Relaxed surfaces of HgTeGaSb (Pmm2)

Miller indices refer to the conventional cell with roughly a = 4.4 Å, b = 4.5 Å, c = 6.3 Å. A slab's termination, or an adsorbate's site, needn't be the most stable one. Unless it was free, the lattice is the bulk crystal's, which may come from another functional.

A (131) slab (8 Ga, 8 Hg, 8 Sb and 8 Te atoms), relaxed in r2SCAN+rVV10 with the first 12 atoms held:
32
Lattice="7.803 0 0 -0.149 11.9245 0 0 0 24.7957" pbc="T T F"
Hg 2.415 5.197 10.493
Sb 7.676 6.104 10.852
Ga 1.349 1.077 11.222
Te 6.586 1.967 11.575
Hg 7.567 8.633 11.854
Sb 5.025 9.54 12.213
Ga 6.502 4.512 12.583
Te 3.935 5.403 12.936
Hg 5.065 0.145 13.214
Sb 2.524 1.051 13.574
Ga 3.851 7.948 13.944
Te 1.284 8.839 14.296
Sb 4.518 10.329 7.437
Te 5.855 3.843 7.458
Hg 3.58 0.783 8.071
Hg 6.635 11.817 8.27
Ga 7.484 2.258 8.713
Te 3.618 7.081 8.765
Ga 5.817 5.775 9.066
Sb 2.182 2.717 9.353
Ga 3.754 9.578 9.867
Te 1.141 10.482 10.13
Hg 2.148 3.601 14.442
Sb 7.48 4.594 15.074
Ga 1.356 11.482 15.399
Hg 7.038 7.53 15.635
Te 6.521 11.86 15.708
Ga 6.137 2.467 15.859
Sb 4.503 7.557 16.486
Te 3.851 2.778 17.013
Hg 4.177 10.212 16.954
Sb 2.659 0.299 17.724

A (100) slab (3 Ga, 3 Hg, 3 Sb and 3 Te atoms), relaxed in r2SCAN+rVV10 with the first 4 atoms held:
12
Lattice="4.3907 0 0 0 6.3406 0 0 0 25.6497" pbc="T T F"
Ga 2.195 3.292 11.688
Sb 0 4.737 11.688
Te 2.195 1.764 13.962
Hg 0 6.234 13.962
Sb 0 4.71 6.751
Ga 2.195 3.593 7.716
Hg 0 5.976 9.221
Te 2.195 1.659 9.547
Ga 2.195 3.235 16.245
Sb 0 4.674 16.207
Hg 0 0.398 17.902
Te 2.195 1.983 18.562

A (120) slab (7 Ga, 7 Hg, 7 Sb and 7 Te atoms), relaxed in r2SCAN+rVV10 with the first 12 atoms held:
28
Lattice="6.3406 0 0 0 10.1001 0 0 0 29.108" pbc="T T F"
Sb 4.737 0.139 12.083
Ga 3.292 5.189 12.083
Hg 6.234 2.187 13.071
Te 1.764 7.237 13.071
Sb 4.737 4.235 14.06
Ga 3.292 9.285 14.06
Te 1.764 1.233 15.048
Hg 6.234 6.283 15.048
Ga 3.292 3.28 16.037
Sb 4.737 8.33 16.037
Hg 6.234 0.278 17.025
Te 1.764 5.328 17.025
Sb 4.181 2.079 7.896
Hg 6.22 0.473 8.369
Te 1.903 9.091 9.287
Hg 5.585 3.88 9.454
Sb 4.346 6.266 9.949
Ga 3.194 1.16 10.177
Hg 6.146 8.007 10.984
Te 1.655 3.24 11.102
Ga 3.341 7.392 18.046
Sb 4.56 2.33 18.177
Ga 2.49 1.132 19.195
Te 1.406 8.927 19.183
Hg 0.131 5.208 19.295
Ga 3.376 4.239 19.698
Sb 4.375 6.56 20.373
Te 1.457 2.862 20.842

A (110) slab (10 Ga, 10 Hg, 10 Sb and 10 Te atoms), relaxed in r2SCAN+rVV10:
40
Lattice="6.3215 0 0 0 12.6813 0 0 0 30.074" pbc="T T F"
Sb 4.42 1.951 8.217
Sb 4.151 7.375 8.501
Hg 2.858 12.497 8.593
Te 1.469 10.192 8.696
Te 2.316 5.215 8.843
Ga 5.111 10.658 8.927
Hg 0.018 1.065 9.902
Hg 6.236 6.63 10.057
Ga 3.404 3.262 10.325
Ga 3.118 8.907 10.473
Sb 1.852 1.659 11.806
Te 4.855 10.622 11.797
Te 5.139 4.503 11.925
Sb 1.513 7.61 12.047
Hg 3.405 12.604 13.306
Hg 3.379 6.166 13.416
Ga 0.27 2.9 13.519
Ga 0.105 9.204 13.542
Te 1.728 10.819 14.941
Sb 4.975 1.434 14.979
Te 1.766 4.478 15.133
Sb 4.841 7.775 15.095
Ga 3.389 2.863 16.532
Ga 3.224 9.24 16.555
Hg 0.115 12.506 16.658
Hg 0.089 6.264 16.768
Sb 1.981 1.27 18.028
Te 4.677 10.844 18.149
Te 4.961 4.281 18.277
Sb 1.642 7.999 18.268
Ga 0.376 2.566 19.601
Ga 0.09 9.603 19.749
Hg 3.58 0.289 20.017
Hg 3.476 7.405 20.172
Ga 4.705 4.317 21.147
Te 1.178 11.556 21.231
Te 2.025 3.852 21.378
Hg 0.636 6.157 21.481
Sb 5.664 1.034 21.573
Sb 5.396 8.291 21.857

A (120) slab (14 Ga, 14 Hg, 14 Sb and 14 Te atoms), relaxed in r2SCAN+rVV10 with the first 20 atoms held:
56
Lattice="10.1001 0 0 0 12.6813 0 0 0 28.1194" pbc="T T F"
Hg 4.096 0.107 12.083
Te 9.146 4.577 12.083
Hg 4.096 6.448 12.083
Te 9.146 10.917 12.083
Sb 6.143 1.604 13.071
Ga 1.093 3.049 13.071
Sb 6.143 7.944 13.071
Ga 1.093 9.39 13.071
Hg 8.191 0.107 14.06
Te 3.141 4.577 14.06
Hg 8.191 6.448 14.06
Te 3.141 10.917 14.06
Sb 0.139 1.604 15.048
Ga 5.189 3.049 15.048
Sb 0.139 7.944 15.048
Ga 5.189 9.39 15.048
Hg 2.187 0.107 16.037
Te 7.237 4.577 16.037
Hg 2.187 6.448 16.037
Te 7.237 10.917 16.037
Sb 3.086 7.299 7.119
Ga 8.571 10.646 7.869
Te 1.165 11.088 8.013
Te 1.665 5.054 8.138
Hg 5.548 7.197 8.262
Sb 8.107 1.981 8.777
Sb 8.046 8.096 8.905
Hg 6.561 12.483 8.888
Ga 2.567 9.127 9.025
Ga 3.069 3.713 9.848
Hg 9.952 0.246 9.888
Te 5.419 4.71 10.111
Hg 9.892 6.469 10.091
Te 4.902 10.679 10.13
Sb 2.03 1.63 11.047
Ga 7.24 2.889 11.081
Ga 7.119 9.321 11.068
Sb 1.919 7.847 11.188
Sb 4.364 1.506 16.931
Ga 9.143 9.23 17.038
Ga 9.264 2.98 17.052
Sb 4.253 7.971 17.072
Hg 6.491 0.129 18.029
Te 1.381 4.338 17.989
Te 0.864 11.05 18.008
Hg 6.431 6.586 18.231
Ga 3.214 10.054 18.272
Ga 3.715 2.786 19.094
Sb 8.337 1.756 19.214
Hg 9.822 6.142 19.231
Sb 8.276 8.322 19.343
Hg 0.735 0.857 19.857
Te 4.618 11.394 19.981
Te 5.118 4.748 20.106
Ga 7.812 4.306 20.251
Sb 3.196 0.959 21

A (230) slab (9 Ga, 9 Hg, 9 Sb and 9 Te atoms), relaxed in r2SCAN+rVV10 with the first 16 atoms held:
36
Lattice="6.3406 0 0 0 16.2254 0 0 0 27.2023" pbc="T T F"
Te 1.764 2.636 11.447
Ga 3.292 10.749 11.447
Hg 6.234 7.648 12.063
Sb 4.737 15.761 12.063
Ga 3.292 4.548 12.678
Te 1.764 12.661 12.678
Hg 6.234 1.448 13.293
Sb 4.737 9.561 13.293
Te 1.764 6.46 13.909
Ga 3.292 14.573 13.909
Sb 4.737 3.36 14.524
Hg 6.234 11.473 14.524
Te 1.764 0.26 15.14
Ga 3.292 8.372 15.14
Hg 6.234 5.272 15.755
Sb 4.737 13.385 15.755
Sb 4.275 1.98 8.138
Hg 6.282 0.291 8.377
Te 1.917 14.899 9.155
Sb 4.305 11.968 9.317
Hg 6.321 10.274 9.62
Hg 5.647 3.553 9.965
Ga 3.259 0.723 10.228
Te 2.007 8.673 10.369
Hg 6.01 13.685 10.656
Sb 4.514 5.899 10.797
Ga 3.427 2.041 16.384
Ga 3.083 5.452 16.472
Te 1.467 9.797 16.511
Ga 2.661 12.04 16.644
Sb 4.738 7.298 17.138
Hg 0.318 16.078 17.468
Te 1.641 3.64 17.617
Ga 3.672 14.953 17.708
Sb 4.501 1.012 18.633
Te 1.662 13.536 18.559

A (230) slab (14 Ga, 14 Hg, 14 Sb and 14 Te atoms), relaxed in r2SCAN+rVV10 with the first 16 atoms held:
56
Lattice="6.3406 0 0 0 16.2254 0 0 0 33.3557" pbc="T T F"
Sb 4.737 3.36 14.524
Hg 6.234 11.473 14.524
Te 1.764 0.26 15.14
Ga 3.292 8.372 15.14
Hg 6.234 5.272 15.755
Sb 4.737 13.385 15.755
Ga 3.292 2.172 16.37
Te 1.764 10.285 16.37
Sb 4.737 7.184 16.986
Hg 6.234 15.297 16.986
Te 1.764 4.084 17.601
Ga 3.292 12.197 17.601
Sb 4.737 0.984 18.216
Hg 6.234 9.096 18.216
Ga 3.292 5.996 18.832
Te 1.764 14.109 18.832
Sb 4.202 2.163 8.266
Hg 6.242 0.49 8.423
Te 1.911 15.082 9.088
Sb 4.275 12.012 9.352
Hg 6.31 10.337 9.614
Hg 5.773 3.592 10.08
Ga 3.225 0.838 10.344
Te 2.035 8.81 10.361
Hg 6.099 13.72 10.519
Sb 4.397 5.939 10.63
Te 1.729 2.787 11.579
Ga 3.322 10.866 11.555
Hg 6.257 7.5 11.86
Sb 4.749 15.7 12.029
Ga 3.369 4.722 12.705
Te 1.681 12.75 12.707
Hg 6.192 1.396 13.259
Sb 4.798 9.511 13.3
Ga 3.277 14.577 13.88
Te 1.726 6.525 13.976
Hg 6.071 3.094 19.355
Sb 4.723 11.046 19.476
Ga 3.4 15.862 20.027
Te 1.833 7.87 20.179
Hg 0.114 12.748 20.692
Sb 4.714 5.016 20.836
Te 1.861 1.628 21.004
Ga 3.434 9.799 21.371
Sb 4.68 14.675 22.029
Hg 6.298 7.021 22.302
Ga 3.334 3.422 22.443
Ga 3.173 6.743 22.572
Te 1.465 11.145 22.696
Ga 2.565 13.429 22.91
Hg 0.27 1.431 23.218
Sb 4.552 8.783 23.535
Ga 3.619 0.134 23.844
Te 1.596 4.996 23.765
Sb 4.547 2.414 24.642
Te 1.551 15.031 24.674

A (132) slab (9 Ga, 9 Hg, 9 Sb and 9 Te atoms), relaxed in r2SCAN+rVV10 with the first 12 atoms held:
36
Lattice="8.9535 0 0 0.1299 11.0869 0 0 0 24.5988" pbc="T T F"
Sb 2.264 8.279 11.002
Hg 2.359 11 10.966
Ga 6.544 0.045 11.058
Te 6.601 8.394 11.081
Hg 9.002 7.296 12.242
Sb 8.907 4.575 12.277
Ga 4.364 7.428 12.334
Te 4.291 4.69 12.357
Hg 6.692 3.592 13.517
Sb 6.597 0.871 13.553
Te 1.981 0.986 13.632
Ga 2.054 3.724 13.609
Sb 0.411 8.112 6.674
Te 4.424 7.723 7.153
Hg 7.32 6.617 7.706
Sb 6.758 3.975 8.033
Hg 9.006 10.307 8.081
Te 1.978 4.539 8.345
Ga 2.113 7.212 8.521
Ga 4.958 9.378 8.957
Sb 4.546 0.795 9.491
Hg 4.563 4.28 9.557
Ga 8.74 3.949 9.722
Te 8.806 1.112 10.014
Sb 4.62 8.512 14.777
Ga 8.633 0.149 14.961
Hg 4.382 0.291 15.025
Te 0.208 8.508 14.986
Ga 6.872 7.458 15.632
Hg 2.943 6.654 15.756
Ga 5.456 3.735 15.872
Sb 2.578 4.051 16.177
Hg 8.853 3.525 16.865
Te 6.882 5.612 17.427
Sb 8.165 0.934 17.481
Te 5.388 1.496 17.46
